Relaxed structures from a DFT study of CH3C(C)(CH3)NH2 adsorbed on Ir(111)

They can include metastable forms and reference structures, such as a clean host or a free molecule. Learned potentials proposed many of the starting structures, and made any amorphous part.

A slab (C4H8Ir96N), relaxed in rev-vdW-DF2 with the first 64 atoms held:
109
Lattice="10.9144 0 0 -5.4572 9.4522 0 0 0 30" pbc="T T F"
Ir 1.364 0.788 6
Ir 4.093 0.788 6
Ir 6.822 0.788 6
Ir 9.55 0.788 6
Ir 0 3.151 6
Ir 2.729 3.151 6
Ir 5.457 3.151 6
Ir 8.186 3.151 6
Ir -1.364 5.514 6
Ir 1.364 5.514 6
Ir 4.093 5.514 6
Ir 6.822 5.514 6
Ir -2.729 7.877 6
Ir 0 7.877 6
Ir 2.729 7.877 6
Ir 5.457 7.877 6
Ir 0 0 8.228
Ir 2.729 0 8.228
Ir 5.457 0 8.228
Ir 8.186 0 8.228
Ir -1.364 2.363 8.228
Ir 1.364 2.363 8.228
Ir 4.093 2.363 8.228
Ir 6.822 2.363 8.228
Ir -2.729 4.726 8.228
Ir 0 4.726 8.228
Ir 2.729 4.726 8.228
Ir 5.457 4.726 8.228
Ir -4.093 7.089 8.228
Ir -1.364 7.089 8.228
Ir 1.364 7.089 8.228
Ir 4.093 7.089 8.228
Ir 0 1.575 10.456
Ir 2.729 1.575 10.456
Ir 5.457 1.575 10.456
Ir 8.186 1.575 10.456
Ir -1.364 3.938 10.456
Ir 1.364 3.938 10.456
Ir 4.093 3.938 10.456
Ir 6.822 3.938 10.456
Ir -2.729 6.301 10.456
Ir 0 6.301 10.456
Ir 2.729 6.301 10.456
Ir 5.457 6.301 10.456
Ir -4.093 8.665 10.456
Ir -1.364 8.665 10.456
Ir 1.364 8.665 10.456
Ir 4.093 8.665 10.456
Ir 1.364 0.788 12.684
Ir 4.093 0.788 12.684
Ir 6.822 0.788 12.684
Ir 9.55 0.788 12.684
Ir 0 3.151 12.684
Ir 2.729 3.151 12.684
Ir 5.457 3.151 12.684
Ir 8.186 3.151 12.684
Ir -1.364 5.514 12.684
Ir 1.364 5.514 12.684
Ir 4.093 5.514 12.684
Ir 6.822 5.514 12.684
Ir -2.729 7.877 12.684
Ir 0 7.877 12.684
Ir 2.729 7.877 12.684
Ir 5.457 7.877 12.684
Ir -1.361 2.363 14.896
Ir 1.367 2.368 14.896
Ir 4.095 2.364 14.9
Ir 6.827 2.355 14.893
Ir -2.721 4.726 14.895
Ir 0.016 4.732 14.902
Ir 2.729 4.733 14.896
Ir 5.462 4.725 14.894
Ir -4.091 7.085 14.904
Ir -1.349 7.097 14.899
Ir 1.367 7.101 14.913
Ir 4.084 7.091 14.899
Ir -2.726 9.45 14.894
Ir 0.009 9.443 14.921
Ir 2.724 9.439 14.928
Ir 5.458 9.448 14.892
Ir 0.009 1.568 17.08
Ir 2.739 1.567 17.082
Ir 5.463 1.597 17.075
Ir 8.206 1.593 17.074
Ir -1.355 3.936 17.084
Ir 1.379 3.884 17.078
Ir 4.112 3.932 17.087
Ir 6.837 3.934 17.079
Ir -2.717 6.289 17.083
Ir 5.475 6.292 17.088
Ir -4.084 8.663 17.082
Ir -1.409 8.677 17.079
Ir 4.156 8.671 17.081
Ir 2.813 6.243 17.158
Ir -0.048 6.255 17.154
Ir 1.372 8.725 17.259
C 1.39 6.923 18.349
N 1.351 8.935 19.411
H 7.633 0.007 19.724
H 0.497 9.418 19.709
C 1.383 7.465 19.777
H -0.777 7.381 20.008
H 3.547 7.477 19.99
C 2.658 7.142 20.546
C 0.13 7.084 20.556
H 0.097 5.993 20.686
H 2.741 6.054 20.678
H 0.137 7.559 21.55
H 2.639 7.619 21.538

A slab (C4H8Ir96N), relaxed in rev-vdW-DF2 with the first 64 atoms held:
109
Lattice="10.9144 0 0 -5.4572 9.4522 0 0 0 30" pbc="T T F"
Ir 1.364 0.788 6
Ir 4.093 0.788 6
Ir 6.822 0.788 6
Ir 9.55 0.788 6
Ir 0 3.151 6
Ir 2.729 3.151 6
Ir 5.457 3.151 6
Ir 8.186 3.151 6
Ir -1.364 5.514 6
Ir 1.364 5.514 6
Ir 4.093 5.514 6
Ir 6.822 5.514 6
Ir -2.729 7.877 6
Ir 0 7.877 6
Ir 2.729 7.877 6
Ir 5.457 7.877 6
Ir 0 0 8.228
Ir 2.729 0 8.228
Ir 5.457 0 8.228
Ir 8.186 0 8.228
Ir -1.364 2.363 8.228
Ir 1.364 2.363 8.228
Ir 4.093 2.363 8.228
Ir 6.822 2.363 8.228
Ir -2.729 4.726 8.228
Ir 0 4.726 8.228
Ir 2.729 4.726 8.228
Ir 5.457 4.726 8.228
Ir -4.093 7.089 8.228
Ir -1.364 7.089 8.228
Ir 1.364 7.089 8.228
Ir 4.093 7.089 8.228
Ir 0 1.575 10.456
Ir 2.729 1.575 10.456
Ir 5.457 1.575 10.456
Ir 8.186 1.575 10.456
Ir -1.364 3.938 10.456
Ir 1.364 3.938 10.456
Ir 4.093 3.938 10.456
Ir 6.822 3.938 10.456
Ir -2.729 6.301 10.456
Ir 0 6.301 10.456
Ir 2.729 6.301 10.456
Ir 5.457 6.301 10.456
Ir -4.093 8.665 10.456
Ir -1.364 8.665 10.456
Ir 1.364 8.665 10.456
Ir 4.093 8.665 10.456
Ir 1.364 0.788 12.684
Ir 4.093 0.788 12.684
Ir 6.822 0.788 12.684
Ir 9.55 0.788 12.684
Ir 0 3.151 12.684
Ir 2.729 3.151 12.684
Ir 5.457 3.151 12.684
Ir 8.186 3.151 12.684
Ir -1.364 5.514 12.684
Ir 1.364 5.514 12.684
Ir 4.093 5.514 12.684
Ir 6.822 5.514 12.684
Ir -2.729 7.877 12.684
Ir 0 7.877 12.684
Ir 2.729 7.877 12.684
Ir 5.457 7.877 12.684
Ir 2.733 0 14.906
Ir 1.371 2.351 14.915
Ir 6.813 2.356 14.903
Ir 9.533 2.357 14.872
Ir 0.005 4.723 14.894
Ir 2.733 4.728 14.905
Ir 5.452 4.718 14.899
Ir 8.185 4.722 14.9
Ir -1.357 7.084 14.892
Ir 1.381 7.094 14.901
Ir 4.109 7.107 14.923
Ir 6.814 7.074 14.873
Ir 0.007 9.45 14.91
Ir 2.751 9.449 14.915
Ir -5.455 9.45 14.874
Ir 4.068 2.343 14.953
Ir 5.477 1.564 17.096
Ir 8.161 1.595 17.077
Ir -0.009 1.655 17.081
Ir -1.348 3.938 17.075
Ir 4.102 3.941 17.092
Ir 6.833 3.931 17.084
Ir 1.375 3.967 17.083
Ir -2.71 6.286 17.079
Ir 0.022 6.297 17.079
Ir 2.757 6.318 17.093
Ir 5.476 6.253 17.082
Ir -3.998 8.594 17.079
Ir -1.316 8.633 17.081
Ir 1.41 8.655 17.096
Ir 2.735 1.562 17.215
Ir 4.142 8.677 17.258
C 0.24 0.11 18.334
N 2.173 1.229 19.343
C 0.86 0.468 19.687
H 2.969 0.731 19.756
H 2.137 2.166 19.76
H -0.241 2.333 19.953
H -3.521 8.04 19.952
C -0.046 1.398 20.499
C -4.239 8.671 20.497
H 9.901 0.904 20.668
H 5.767 8.074 20.662
H 0.408 1.626 21.476
H -3.82 8.95 21.476

A slab (C4H8Ir96N), relaxed in rev-vdW-DF2 with the first 64 atoms held:
109
Lattice="10.9144 0 0 -5.4572 9.4522 0 0 0 30" pbc="T T F"
Ir 1.364 0.788 6
Ir 4.093 0.788 6
Ir 6.822 0.788 6
Ir 9.55 0.788 6
Ir 0 3.151 6
Ir 2.729 3.151 6
Ir 5.457 3.151 6
Ir 8.186 3.151 6
Ir -1.364 5.514 6
Ir 1.364 5.514 6
Ir 4.093 5.514 6
Ir 6.822 5.514 6
Ir -2.729 7.877 6
Ir 0 7.877 6
Ir 2.729 7.877 6
Ir 5.457 7.877 6
Ir 0 0 8.228
Ir 2.729 0 8.228
Ir 5.457 0 8.228
Ir 8.186 0 8.228
Ir -1.364 2.363 8.228
Ir 1.364 2.363 8.228
Ir 4.093 2.363 8.228
Ir 6.822 2.363 8.228
Ir -2.729 4.726 8.228
Ir 0 4.726 8.228
Ir 2.729 4.726 8.228
Ir 5.457 4.726 8.228
Ir -4.093 7.089 8.228
Ir -1.364 7.089 8.228
Ir 1.364 7.089 8.228
Ir 4.093 7.089 8.228
Ir 0 1.575 10.456
Ir 2.729 1.575 10.456
Ir 5.457 1.575 10.456
Ir 8.186 1.575 10.456
Ir -1.364 3.938 10.456
Ir 1.364 3.938 10.456
Ir 4.093 3.938 10.456
Ir 6.822 3.938 10.456
Ir -2.729 6.301 10.456
Ir 0 6.301 10.456
Ir 2.729 6.301 10.456
Ir 5.457 6.301 10.456
Ir -4.093 8.665 10.456
Ir -1.364 8.665 10.456
Ir 1.364 8.665 10.456
Ir 4.093 8.665 10.456
Ir 1.364 0.788 12.684
Ir 4.093 0.788 12.684
Ir 6.822 0.788 12.684
Ir 9.55 0.788 12.684
Ir 0 3.151 12.684
Ir 2.729 3.151 12.684
Ir 5.457 3.151 12.684
Ir 8.186 3.151 12.684
Ir -1.364 5.514 12.684
Ir 1.364 5.514 12.684
Ir 4.093 5.514 12.684
Ir 6.822 5.514 12.684
Ir -2.729 7.877 12.684
Ir 0 7.877 12.684
Ir 2.729 7.877 12.684
Ir 5.457 7.877 12.684
Ir -0.001 0.009 14.939
Ir 2.727 0.006 14.9
Ir 5.467 0.001 14.902
Ir 8.201 0.005 14.901
Ir 9.559 2.346 14.933
Ir 1.365 2.358 14.911
Ir 4.101 2.368 14.897
Ir 6.822 2.367 14.881
Ir -2.722 4.72 14.898
Ir 0.008 4.714 14.899
Ir 2.74 4.726 14.897
Ir 5.464 4.728 14.899
Ir -4.091 7.091 14.896
Ir -1.358 7.089 14.891
Ir 1.377 7.092 14.904
Ir 4.101 7.088 14.88
Ir 2.774 1.574 17.076
Ir 5.489 1.578 17.076
Ir 4.112 3.942 17.081
Ir 6.844 3.927 17.077
Ir -1.352 3.991 17.084
Ir 1.391 3.952 17.071
Ir -2.711 6.295 17.078
Ir 0.022 6.292 17.082
Ir 2.761 6.311 17.078
Ir 5.467 6.309 17.075
Ir -4.024 8.626 17.089
Ir 1.333 8.64 17.084
Ir -1.348 8.66 17.082
Ir 8.151 1.593 17.19
Ir 4.106 8.614 17.18
Ir 0.082 1.598 17.3
C 9.431 0.712 18.409
N 0.277 1.727 19.438
H 1.138 1.264 19.749
H 0.287 2.711 19.73
C 9.925 0.989 19.826
H 5.532 8.556 20.028
H 8.803 2.836 20.057
C 8.995 1.904 20.612
C 4.815 9.171 20.593
H 3.906 8.571 20.738
H 8.029 1.402 20.76
H 9.427 2.139 21.597
H 5.236 9.421 21.58

A slab (C4H8Ir96N), relaxed in rev-vdW-DF2 with the first 64 atoms held:
109
Lattice="10.9144 0 0 -5.4572 9.4522 0 0 0 30" pbc="T T F"
Ir 1.364 0.788 6
Ir 4.093 0.788 6
Ir 6.822 0.788 6
Ir 9.55 0.788 6
Ir 0 3.151 6
Ir 2.729 3.151 6
Ir 5.457 3.151 6
Ir 8.186 3.151 6
Ir -1.364 5.514 6
Ir 1.364 5.514 6
Ir 4.093 5.514 6
Ir 6.822 5.514 6
Ir -2.729 7.877 6
Ir 0 7.877 6
Ir 2.729 7.877 6
Ir 5.457 7.877 6
Ir 0 0 8.228
Ir 2.729 0 8.228
Ir 5.457 0 8.228
Ir 8.186 0 8.228
Ir -1.364 2.363 8.228
Ir 1.364 2.363 8.228
Ir 4.093 2.363 8.228
Ir 6.822 2.363 8.228
Ir -2.729 4.726 8.228
Ir 0 4.726 8.228
Ir 2.729 4.726 8.228
Ir 5.457 4.726 8.228
Ir -4.093 7.089 8.228
Ir -1.364 7.089 8.228
Ir 1.364 7.089 8.228
Ir 4.093 7.089 8.228
Ir 0 1.575 10.456
Ir 2.729 1.575 10.456
Ir 5.457 1.575 10.456
Ir 8.186 1.575 10.456
Ir -1.364 3.938 10.456
Ir 1.364 3.938 10.456
Ir 4.093 3.938 10.456
Ir 6.822 3.938 10.456
Ir -2.729 6.301 10.456
Ir 0 6.301 10.456
Ir 2.729 6.301 10.456
Ir 5.457 6.301 10.456
Ir -4.093 8.665 10.456
Ir -1.364 8.665 10.456
Ir 1.364 8.665 10.456
Ir 4.093 8.665 10.456
Ir 1.364 0.788 12.684
Ir 4.093 0.788 12.684
Ir 6.822 0.788 12.684
Ir 9.55 0.788 12.684
Ir 0 3.151 12.684
Ir 2.729 3.151 12.684
Ir 5.457 3.151 12.684
Ir 8.186 3.151 12.684
Ir -1.364 5.514 12.684
Ir 1.364 5.514 12.684
Ir 4.093 5.514 12.684
Ir 6.822 5.514 12.684
Ir -2.729 7.877 12.684
Ir 0 7.877 12.684
Ir 2.729 7.877 12.684
Ir 5.457 7.877 12.684
Ir -1.363 2.362 14.903
Ir 1.369 2.363 14.897
Ir 4.099 2.363 14.908
Ir 6.827 2.356 14.897
Ir -2.72 4.725 14.897
Ir 0.018 4.73 14.906
Ir 2.728 4.732 14.901
Ir 5.461 4.724 14.897
Ir -4.09 7.084 14.908
Ir -1.353 7.093 14.9
Ir 1.366 7.088 14.884
Ir 4.088 7.087 14.901
Ir -5.455 9.449 14.897
Ir -2.724 9.449 14.901
Ir 0.003 9.44 14.9
Ir 2.735 9.435 14.906
Ir 0.01 1.57 17.084
Ir 2.74 1.569 17.085
Ir 5.479 1.568 17.084
Ir 8.195 1.567 17.085
Ir -1.353 3.935 17.085
Ir 1.38 3.89 17.079
Ir 4.107 3.935 17.089
Ir 6.836 3.93 17.081
Ir -2.711 6.287 17.085
Ir 5.467 6.291 17.088
Ir -4.082 8.658 17.086
Ir -1.389 8.679 17.083
Ir 4.143 8.675 17.079
Ir -0.026 6.277 17.156
Ir 2.783 6.269 17.17
Ir 1.374 8.699 17.155
C 1.38 7.08 18.394
C 1.33 7.115 19.931
H -0.703 7.493 20.047
H 0.226 8.863 20.05
H 0.264 5.217 20.115
H 2.704 8.804 20.1
H 2.04 5.066 20.152
H 3.495 7.207 20.159
N 0.178 7.895 20.385
C 1.192 5.687 20.476
C 2.606 7.772 20.473
H 1.167 5.726 21.574
H 2.557 7.796 21.571

A slab (C4H8Ir96N), relaxed in rev-vdW-DF2 with the first 64 atoms held:
109
Lattice="10.9144 0 0 -5.4572 9.4522 0 0 0 30" pbc="T T F"
Ir 1.364 0.788 6
Ir 4.093 0.788 6
Ir 6.822 0.788 6
Ir 9.55 0.788 6
Ir 0 3.151 6
Ir 2.729 3.151 6
Ir 5.457 3.151 6
Ir 8.186 3.151 6
Ir -1.364 5.514 6
Ir 1.364 5.514 6
Ir 4.093 5.514 6
Ir 6.822 5.514 6
Ir -2.729 7.877 6
Ir 0 7.877 6
Ir 2.729 7.877 6
Ir 5.457 7.877 6
Ir 0 0 8.228
Ir 2.729 0 8.228
Ir 5.457 0 8.228
Ir 8.186 0 8.228
Ir -1.364 2.363 8.228
Ir 1.364 2.363 8.228
Ir 4.093 2.363 8.228
Ir 6.822 2.363 8.228
Ir -2.729 4.726 8.228
Ir 0 4.726 8.228
Ir 2.729 4.726 8.228
Ir 5.457 4.726 8.228
Ir -4.093 7.089 8.228
Ir -1.364 7.089 8.228
Ir 1.364 7.089 8.228
Ir 4.093 7.089 8.228
Ir 0 1.575 10.456
Ir 2.729 1.575 10.456
Ir 5.457 1.575 10.456
Ir 8.186 1.575 10.456
Ir -1.364 3.938 10.456
Ir 1.364 3.938 10.456
Ir 4.093 3.938 10.456
Ir 6.822 3.938 10.456
Ir -2.729 6.301 10.456
Ir 0 6.301 10.456
Ir 2.729 6.301 10.456
Ir 5.457 6.301 10.456
Ir -4.093 8.665 10.456
Ir -1.364 8.665 10.456
Ir 1.364 8.665 10.456
Ir 4.093 8.665 10.456
Ir 1.364 0.788 12.684
Ir 4.093 0.788 12.684
Ir 6.822 0.788 12.684
Ir 9.55 0.788 12.684
Ir 0 3.151 12.684
Ir 2.729 3.151 12.684
Ir 5.457 3.151 12.684
Ir 8.186 3.151 12.684
Ir -1.364 5.514 12.684
Ir 1.364 5.514 12.684
Ir 4.093 5.514 12.684
Ir 6.822 5.514 12.684
Ir -2.729 7.877 12.684
Ir 0 7.877 12.684
Ir 2.729 7.877 12.684
Ir 5.457 7.877 12.684
Ir -1.363 2.362 14.903
Ir 1.368 2.363 14.897
Ir 4.098 2.363 14.908
Ir 6.826 2.356 14.898
Ir -2.72 4.725 14.897
Ir 0.018 4.73 14.906
Ir 2.728 4.732 14.901
Ir 5.461 4.724 14.897
Ir -4.09 7.084 14.908
Ir -1.353 7.092 14.9
Ir 1.366 7.088 14.884
Ir 4.087 7.087 14.902
Ir -5.455 9.449 14.897
Ir -2.723 9.449 14.901
Ir 0.002 9.44 14.9
Ir 2.734 9.435 14.907
Ir 0.01 1.57 17.083
Ir 2.739 1.569 17.085
Ir 5.479 1.567 17.085
Ir 8.194 1.567 17.085
Ir -1.353 3.935 17.085
Ir 1.379 3.89 17.079
Ir 4.107 3.935 17.088
Ir 6.836 3.93 17.081
Ir -2.711 6.287 17.084
Ir 5.468 6.291 17.089
Ir -4.082 8.658 17.085
Ir -1.39 8.679 17.083
Ir 4.143 8.675 17.079
Ir -0.025 6.276 17.156
Ir 2.784 6.27 17.17
Ir 1.372 8.699 17.156
C 1.382 7.081 18.394
C 1.324 7.107 19.932
H -0.044 8.658 20.045
H 0.579 5.059 20.095
H -0.742 7.157 20.05
H 3.447 7.551 20.146
H 2.402 8.995 20.126
H 2.354 5.201 20.168
N 0.064 7.696 20.384
C 1.41 5.674 20.474
C 2.479 7.955 20.478
H 1.357 5.705 21.572
H 2.439 7.949 21.576
